Relaxed surfaces of Cu3Ir3S8 (R-3m)

Miller indices refer to the conventional cell with roughly a = 7.1 Å, c = 16.9 Å. A slab's termination, or an adsorbate's site, needn't be the most stable one. Unless it was free, the lattice is the bulk crystal's, which may come from another functional.

A (0001) slab (12 Cu, 12 Ir and 32 S atoms), relaxed in RPBE:
56
Lattice="7.1162 0 0 0 12.3256 0 0 0 25.7203" pbc="T T F"
Cu 0 12.32 7.444
Cu 3.558 2.067 8.467
Cu 0 8.199 8.556
S 1.651 0.964 8.667
S 5.465 0.964 8.667
S 3.558 4.257 8.68
S 1.904 7.1 8.705
S 5.212 7.1 8.705
S 0 10.411 8.667
S 0 4.101 8.787
S 3.558 10.271 8.785
Ir 0 2.064 10.046
Ir 1.805 5.126 9.999
Ir 5.312 5.126 9.999
Ir 3.558 8.187 10.001
Ir 1.788 11.302 10.041
Ir 5.328 11.302 10.041
S 1.644 3.154 11.337
S 5.472 3.154 11.337
S 0 5.989 11.325
S 3.558 6.159 11.278
S 1.92 9.323 11.328
S 5.196 9.323 11.328
S 3.558 12.162 11.342
S 0 12.322 11.271
Cu 3.558 2.045 12.083
Cu 0 8.214 12.057
Cu 0 4.107 12.856
Cu 3.558 10.273 12.864
Cu 0 0.009 13.637
Cu 3.558 6.166 13.663
S 3.558 2.058 14.449
S 0 2.218 14.378
S 1.638 5.057 14.392
S 5.478 5.057 14.392
S 0 8.221 14.442
S 3.558 8.391 14.396
S 1.914 11.226 14.383
S 5.202 11.226 14.383
Ir 1.77 3.078 15.679
Ir 5.346 3.078 15.679
Ir 0 6.193 15.719
Ir 1.754 9.254 15.721
Ir 5.363 9.254 15.721
Ir 3.558 12.316 15.675
S 0 4.109 16.935
S 3.558 10.279 16.933
S 1.654 7.28 17.016
S 5.462 7.28 17.016
S 0 10.123 17.041
S 1.907 1.091 17.053
S 5.21 1.091 17.053
S 3.558 3.969 17.053
Cu 3.558 6.181 17.165
Cu 0 12.313 17.253
Cu 3.558 2.06 18.276

A (0001) slab with H added as an adsorbate (12 Cu, 1 H, 12 Ir and 32 S atoms), relaxed in RPBE with the first 39 atoms held:
57
Lattice="7.1162 0 0 0 12.3256 0 0 0 25.7203" pbc="T T F"
Cu 0 12.32 6.194
Cu 3.558 2.067 7.217
Cu 0 8.199 7.306
S 1.651 0.964 7.417
S 5.465 0.964 7.417
S 3.558 4.257 7.43
S 0 10.411 7.417
S 0 4.101 7.537
S 1.904 7.1 7.455
S 5.212 7.1 7.455
S 3.558 10.271 7.535
Ir 1.805 5.126 8.749
Ir 5.312 5.126 8.749
Ir 0 2.064 8.796
Ir 3.558 8.187 8.751
Ir 1.788 11.302 8.791
Ir 5.328 11.302 8.791
S 3.558 6.159 10.028
S 0 12.322 10.021
S 1.644 3.154 10.087
S 5.472 3.154 10.087
S 0 5.989 10.075
S 1.92 9.323 10.078
S 5.196 9.323 10.078
S 3.558 12.162 10.092
Cu 3.558 2.045 10.833
Cu 0 8.214 10.807
Cu 0 4.107 11.606
Cu 3.558 10.273 11.614
Cu 0 0.009 12.387
Cu 3.558 6.166 12.413
S 0 2.218 13.128
S 1.638 5.057 13.142
S 5.478 5.057 13.142
S 3.558 8.391 13.146
S 1.914 11.226 13.133
S 5.202 11.226 13.133
S 3.558 2.058 13.199
S 0 8.221 13.192
Ir 1.784 3.09 14.431
Ir 5.355 3.055 14.436
Ir 7.083 6.168 14.447
Ir 1.745 9.304 14.447
Ir 3.566 12.324 14.428
Ir 5.348 9.24 14.47
S 0.005 4.106 15.683
S 1.671 7.276 15.73
S 3.554 10.282 15.68
S 1.911 1.103 15.813
S 5.222 1.077 15.801
S 3.586 3.976 15.797
S 5.501 7.27 15.805
S 7.109 10.102 15.818
Cu 3.599 6.18 15.981
Cu 0.018 12.298 16.001
H 1.083 7.609 16.913
Cu 3.574 2.067 17.017

A (0001) slab with H added as an adsorbate (12 Cu, 1 H, 12 Ir and 32 S atoms), relaxed in RPBE with the first 39 atoms held:
57
Lattice="7.1162 0 0 0 12.3256 0 0 0 25.7203" pbc="T T F"
Cu 0 12.32 6.194
Cu 3.558 2.067 7.217
Cu 0 8.199 7.306
S 1.651 0.964 7.417
S 5.465 0.964 7.417
S 3.558 4.257 7.43
S 0 10.411 7.417
S 0 4.101 7.537
S 1.904 7.1 7.455
S 5.212 7.1 7.455
S 3.558 10.271 7.535
Ir 1.805 5.126 8.749
Ir 5.312 5.126 8.749
Ir 0 2.064 8.796
Ir 3.558 8.187 8.751
Ir 1.788 11.302 8.791
Ir 5.328 11.302 8.791
S 3.558 6.159 10.028
S 0 12.322 10.021
S 1.644 3.154 10.087
S 5.472 3.154 10.087
S 0 5.989 10.075
S 1.92 9.323 10.078
S 5.196 9.323 10.078
S 3.558 12.162 10.092
Cu 3.558 2.045 10.833
Cu 0 8.214 10.807
Cu 0 4.107 11.606
Cu 3.558 10.273 11.614
Cu 0 0.009 12.387
Cu 3.558 6.166 12.413
S 0 2.218 13.128
S 1.638 5.057 13.142
S 5.478 5.057 13.142
S 3.558 8.391 13.146
S 1.914 11.226 13.133
S 5.202 11.226 13.133
S 3.558 2.058 13.199
S 0 8.221 13.192
Ir 1.779 3.079 14.439
Ir 3.571 12.321 14.433
Ir 5.365 3.019 14.477
Ir 0.031 6.188 14.483
Ir 1.745 9.283 14.458
Ir 5.348 9.262 14.462
Cu 4.597 5.662 15.191
H 2.811 6.695 15.458
S 0.028 4.09 15.71
S 3.552 10.283 15.674
S 1.911 1.089 15.812
S 5.231 1.05 15.812
S 1.642 7.314 15.841
S 0.004 10.101 15.815
S 3.502 3.884 15.882
S 5.629 7.425 15.937
Cu 0.031 12.287 16.015
Cu 3.594 1.942 17.083

A (0001) slab with OH added as an adsorbate (12 Cu, 1 H, 12 Ir, 1 O and 32 S atoms), relaxed in RPBE with the first 39 atoms held:
58
Lattice="7.1162 0 0 0 12.3256 0 0 0 25.7203" pbc="T T F"
Cu 0 12.32 6.194
Cu 3.558 2.067 7.217
Cu 0 8.199 7.306
S 1.651 0.964 7.417
S 5.465 0.964 7.417
S 3.558 4.257 7.43
S 0 10.411 7.417
S 0 4.101 7.537
S 1.904 7.1 7.455
S 5.212 7.1 7.455
S 3.558 10.271 7.535
Ir 1.805 5.126 8.749
Ir 5.312 5.126 8.749
Ir 0 2.064 8.796
Ir 3.558 8.187 8.751
Ir 1.788 11.302 8.791
Ir 5.328 11.302 8.791
S 3.558 6.159 10.028
S 0 12.322 10.021
S 1.644 3.154 10.087
S 5.472 3.154 10.087
S 0 5.989 10.075
S 1.92 9.323 10.078
S 5.196 9.323 10.078
S 3.558 12.162 10.092
Cu 3.558 2.045 10.833
Cu 0 8.214 10.807
Cu 0 4.107 11.606
Cu 3.558 10.273 11.614
Cu 0 0.009 12.387
Cu 3.558 6.166 12.413
S 0 2.218 13.128
S 1.638 5.057 13.142
S 5.478 5.057 13.142
S 3.558 8.391 13.146
S 1.914 11.226 13.133
S 5.202 11.226 13.133
S 3.558 2.058 13.199
S 0 8.221 13.192
Ir 1.774 3.074 14.43
Ir 5.345 3.066 14.431
Ir 3.56 12.321 14.427
Ir 0.006 6.176 14.454
Ir 1.753 9.265 14.479
Ir 5.362 9.275 14.456
S 7.115 4.105 15.682
S 1.681 7.249 15.709
S 3.561 10.282 15.685
S 1.911 1.095 15.808
S 5.214 1.088 15.803
S 3.565 3.977 15.797
S 5.526 7.299 15.828
S 7.112 10.118 15.801
Cu 3.64 6.182 15.887
Cu 0.007 12.312 16.01
Cu 3.566 2.069 17.026
O 1.206 7.423 17.298
H 0.224 7.572 17.267

A (0001) slab with OH added as an adsorbate (12 Cu, 1 H, 12 Ir, 1 O and 32 S atoms), relaxed in RPBE with the first 39 atoms held:
58
Lattice="7.1162 0 0 0 12.3256 0 0 0 25.7203" pbc="T T F"
Cu 0 12.32 6.194
Cu 3.558 2.067 7.217
Cu 0 8.199 7.306
S 1.651 0.964 7.417
S 5.465 0.964 7.417
S 3.558 4.257 7.43
S 0 10.411 7.417
S 0 4.101 7.537
S 1.904 7.1 7.455
S 5.212 7.1 7.455
S 3.558 10.271 7.535
Ir 1.805 5.126 8.749
Ir 5.312 5.126 8.749
Ir 0 2.064 8.796
Ir 3.558 8.187 8.751
Ir 1.788 11.302 8.791
Ir 5.328 11.302 8.791
S 3.558 6.159 10.028
S 0 12.322 10.021
S 1.644 3.154 10.087
S 5.472 3.154 10.087
S 0 5.989 10.075
S 1.92 9.323 10.078
S 5.196 9.323 10.078
S 3.558 12.162 10.092
Cu 3.558 2.045 10.833
Cu 0 8.214 10.807
Cu 0 4.107 11.606
Cu 3.558 10.273 11.614
Cu 0 0.009 12.387
Cu 3.558 6.166 12.413
S 0 2.218 13.128
S 1.638 5.057 13.142
S 5.478 5.057 13.142
S 3.558 8.391 13.146
S 1.914 11.226 13.133
S 5.202 11.226 13.133
S 3.558 2.058 13.199
S 0 8.221 13.192
Ir 1.754 3.063 14.409
Ir 5.363 3.057 14.418
Ir 3.56 0.018 14.474
Ir 0.001 6.197 14.47
Ir 1.752 9.258 14.487
Ir 5.361 9.256 14.487
S 0.001 4.109 15.679
S 3.557 10.281 15.69
S 1.927 1.123 15.779
S 5.196 1.113 15.79
S 3.557 3.86 15.836
S 1.674 7.267 15.755
S 5.441 7.265 15.755
S 7.115 10.153 15.775
Cu 3.557 6.104 15.937
Cu 0.007 0.024 16.023
Cu 3.523 2.211 17.34
O 3.401 1.258 18.873
H 4.217 0.778 19.097

A (0001) slab with OH added as an adsorbate (12 Cu, 1 H, 12 Ir, 1 O and 32 S atoms), relaxed in RPBE with the first 39 atoms held:
58
Lattice="7.1162 0 0 0 12.3256 0 0 0 25.7203" pbc="T T F"
Cu 0 12.32 6.194
Cu 3.558 2.067 7.217
Cu 0 8.199 7.306
S 1.651 0.964 7.417
S 5.465 0.964 7.417
S 3.558 4.257 7.43
S 0 10.411 7.417
S 0 4.101 7.537
S 1.904 7.1 7.455
S 5.212 7.1 7.455
S 3.558 10.271 7.535
Ir 1.805 5.126 8.749
Ir 5.312 5.126 8.749
Ir 0 2.064 8.796
Ir 3.558 8.187 8.751
Ir 1.788 11.302 8.791
Ir 5.328 11.302 8.791
S 3.558 6.159 10.028
S 0 12.322 10.021
S 1.644 3.154 10.087
S 5.472 3.154 10.087
S 0 5.989 10.075
S 1.92 9.323 10.078
S 5.196 9.323 10.078
S 3.558 12.162 10.092
Cu 3.558 2.045 10.833
Cu 0 8.214 10.807
Cu 0 4.107 11.606
Cu 3.558 10.273 11.614
Cu 0 0.009 12.387
Cu 3.558 6.166 12.413
S 0 2.218 13.128
S 1.638 5.057 13.142
S 5.478 5.057 13.142
S 3.558 8.391 13.146
S 1.914 11.226 13.133
S 5.202 11.226 13.133
S 3.558 2.058 13.199
S 0 8.221 13.192
Ir 1.776 3.11 14.417
Ir 3.588 12.311 14.418
Ir 5.327 3.051 14.482
Ir 7.113 6.188 14.468
Ir 5.359 9.246 14.484
Ir 1.742 9.263 14.478
S 0.003 4.111 15.691
S 3.554 10.278 15.681
S 5.202 1.086 15.786
S 1.999 1.153 15.841
S 3.556 3.924 15.791
S 1.653 7.277 15.755
S 5.449 7.264 15.75
S 7.108 10.169 15.767
Cu 3.547 6.151 15.942
Cu 0.051 0.05 16.025
Cu 3.395 2.039 17.341
O 4.307 2.422 18.858
H 4.162 3.329 19.176
